Relaxed structures from a DFT study of CCHCCHC adsorbed on Ru(0001)

They can include metastable forms and reference structures, such as a clean host or a free molecule. Learned potentials proposed many of the starting structures, and made any amorphous part.

A slab (C5H2Ru64), relaxed in rev-vdW-DF2 with the first 32 atoms held:
71
Lattice="10.8425 0 0 -5.4212 9.3898 0 0 0 22.5" pbc="T T F"
Ru 0 1.565 6
Ru 2.711 1.565 6
Ru 5.421 1.565 6
Ru 8.132 1.565 6
Ru -1.355 3.912 6
Ru 1.355 3.912 6
Ru 4.066 3.912 6
Ru 6.777 3.912 6
Ru -2.711 6.26 6
Ru 0 6.26 6
Ru 2.711 6.26 6
Ru 5.421 6.26 6
Ru -4.066 8.607 6
Ru -1.355 8.607 6
Ru 1.355 8.607 6
Ru 4.066 8.607 6
Ru 1.355 0.783 8.138
Ru 4.066 0.783 8.138
Ru 6.777 0.783 8.138
Ru 9.487 0.783 8.138
Ru 0 3.13 8.138
Ru 2.711 3.13 8.138
Ru 5.421 3.13 8.138
Ru 8.132 3.13 8.138
Ru -1.355 5.477 8.138
Ru 1.355 5.477 8.138
Ru 4.066 5.477 8.138
Ru 6.777 5.477 8.138
Ru -2.711 7.825 8.138
Ru 0 7.825 8.138
Ru 2.711 7.825 8.138
Ru 5.421 7.825 8.138
Ru 8.162 1.582 10.241
Ru 4.1 8.617 10.239
Ru 0.009 1.562 10.264
Ru 2.721 1.564 10.271
Ru 5.414 1.569 10.253
Ru -1.341 3.917 10.271
Ru 1.362 3.911 10.269
Ru 4.081 3.913 10.316
Ru 6.757 3.9 10.291
Ru -2.712 6.248 10.276
Ru 0.003 6.242 10.267
Ru 2.721 6.239 10.254
Ru 5.405 6.243 10.296
Ru -4.051 8.604 10.271
Ru -1.362 8.605 10.269
Ru 1.352 8.599 10.252
Ru 1.364 0.784 12.335
Ru 6.856 0.78 12.3
Ru 9.521 0.799 12.312
Ru 0.008 3.128 12.335
Ru 2.677 3.106 12.336
Ru 8.17 3.153 12.325
Ru -1.35 5.477 12.337
Ru -2.708 7.815 12.335
Ru 5.462 7.846 12.329
Ru 2.749 7.89 12.3
Ru 3.993 0.711 12.412
Ru 1.265 5.446 12.409
Ru 6.718 5.438 12.351
Ru -0.029 7.802 12.372
Ru 5.429 3.114 12.498
Ru 4.066 5.488 12.496
C 5.435 1.335 13.648
C 2.525 6.378 13.648
C 1.111 8.46 13.973
C 6.354 0.471 14.392
C 2.237 7.607 14.392
H 6.966 0.882 15.207
H 2.903 7.933 15.203

A slab (C5H2Ru64), relaxed in rev-vdW-DF2 with the first 32 atoms held:
71
Lattice="10.8425 0 0 -5.4212 9.3898 0 0 0 22.5" pbc="T T F"
Ru 0 1.565 6
Ru 2.711 1.565 6
Ru 5.421 1.565 6
Ru 8.132 1.565 6
Ru -1.355 3.912 6
Ru 1.355 3.912 6
Ru 4.066 3.912 6
Ru 6.777 3.912 6
Ru -2.711 6.26 6
Ru 0 6.26 6
Ru 2.711 6.26 6
Ru 5.421 6.26 6
Ru -4.066 8.607 6
Ru -1.355 8.607 6
Ru 1.355 8.607 6
Ru 4.066 8.607 6
Ru 1.355 0.783 8.138
Ru 4.066 0.783 8.138
Ru 6.777 0.783 8.138
Ru 9.487 0.783 8.138
Ru 0 3.13 8.138
Ru 2.711 3.13 8.138
Ru 5.421 3.13 8.138
Ru 8.132 3.13 8.138
Ru -1.355 5.477 8.138
Ru 1.355 5.477 8.138
Ru 4.066 5.477 8.138
Ru 6.777 5.477 8.138
Ru -2.711 7.825 8.138
Ru 0 7.825 8.138
Ru 2.711 7.825 8.138
Ru 5.421 7.825 8.138
Ru 4.092 3.913 10.224
Ru 4.071 8.596 10.246
Ru 0.011 1.561 10.28
Ru 2.724 1.56 10.253
Ru 5.415 1.563 10.271
Ru 8.127 1.562 10.263
Ru -1.361 3.913 10.254
Ru 1.363 3.9 10.272
Ru 6.788 3.9 10.269
Ru 0.003 6.247 10.271
Ru -2.705 6.257 10.275
Ru 2.714 6.255 10.283
Ru 5.412 6.255 10.274
Ru -4.065 8.608 10.268
Ru -1.357 8.602 10.268
Ru 1.368 8.596 10.267
Ru 4.067 0.744 12.332
Ru 6.734 0.798 12.32
Ru 5.424 3.117 12.321
Ru 8.115 3.127 12.323
Ru 4.057 5.415 12.319
Ru -1.359 5.476 12.325
Ru 1.343 5.513 12.345
Ru 6.764 5.466 12.329
Ru -2.725 7.831 12.338
Ru 0.022 7.819 12.329
Ru 9.44 0.802 12.382
Ru 2.756 3.126 12.39
Ru -0.04 3.155 12.41
Ru 5.513 7.744 12.385
Ru 2.625 7.762 12.423
Ru 1.333 0.734 12.497
C 4.079 8.461 13.588
C 1.537 2.583 13.735
C -0.014 0.998 14.091
C 9.746 0.164 14.49
C 0.394 2.319 14.522
H 9.07 0.422 15.315
H 0.06 2.871 15.409

A slab (C5H2Ru64), relaxed in rev-vdW-DF2 with the first 32 atoms held:
71
Lattice="10.8425 0 0 -5.4212 9.3898 0 0 0 22.5" pbc="T T F"
Ru 0 1.565 6
Ru 2.711 1.565 6
Ru 5.421 1.565 6
Ru 8.132 1.565 6
Ru -1.355 3.912 6
Ru 1.355 3.912 6
Ru 4.066 3.912 6
Ru 6.777 3.912 6
Ru -2.711 6.26 6
Ru 0 6.26 6
Ru 2.711 6.26 6
Ru 5.421 6.26 6
Ru -4.066 8.607 6
Ru -1.355 8.607 6
Ru 1.355 8.607 6
Ru 4.066 8.607 6
Ru 1.355 0.783 8.138
Ru 4.066 0.783 8.138
Ru 6.777 0.783 8.138
Ru 9.487 0.783 8.138
Ru 0 3.13 8.138
Ru 2.711 3.13 8.138
Ru 5.421 3.13 8.138
Ru 8.132 3.13 8.138
Ru -1.355 5.477 8.138
Ru 1.355 5.477 8.138
Ru 4.066 5.477 8.138
Ru 6.777 5.477 8.138
Ru -2.711 7.825 8.138
Ru 0 7.825 8.138
Ru 2.711 7.825 8.138
Ru 5.421 7.825 8.138
Ru 5.433 6.234 10.234
Ru -4.029 8.627 10.239
Ru 1.338 8.619 10.239
Ru 4.062 8.636 10.245
Ru 5.422 1.544 10.276
Ru -0.002 1.56 10.263
Ru 2.713 1.571 10.272
Ru 8.152 1.555 10.312
Ru -1.349 3.909 10.281
Ru 1.355 3.894 10.274
Ru 4.082 3.912 10.261
Ru 6.777 3.918 10.291
Ru -2.724 6.247 10.29
Ru 2.711 6.211 10.26
Ru 0.002 6.27 10.285
Ru -1.327 8.6 10.282
Ru 1.381 0.792 12.322
Ru 4.018 0.799 12.334
Ru -0.013 3.1 12.339
Ru 5.424 3.079 12.34
Ru 2.731 3.152 12.337
Ru 1.351 5.41 12.329
Ru -1.373 5.499 12.348
Ru -2.652 7.847 12.332
Ru 2.727 7.755 12.296
Ru 5.459 7.894 12.255
Ru 6.783 0.874 12.414
Ru 8.127 3.138 12.351
Ru 4 5.442 12.411
Ru -0.032 7.801 12.449
Ru 9.491 0.752 12.481
Ru 6.777 5.494 12.476
C 5.27 6.396 13.646
C 1.42 8.664 13.615
C 3.865 8.518 13.996
C 5.06 7.674 14.331
C 2.522 8.18 14.417
H 5.785 8.038 15.067
H 2.37 7.403 15.178
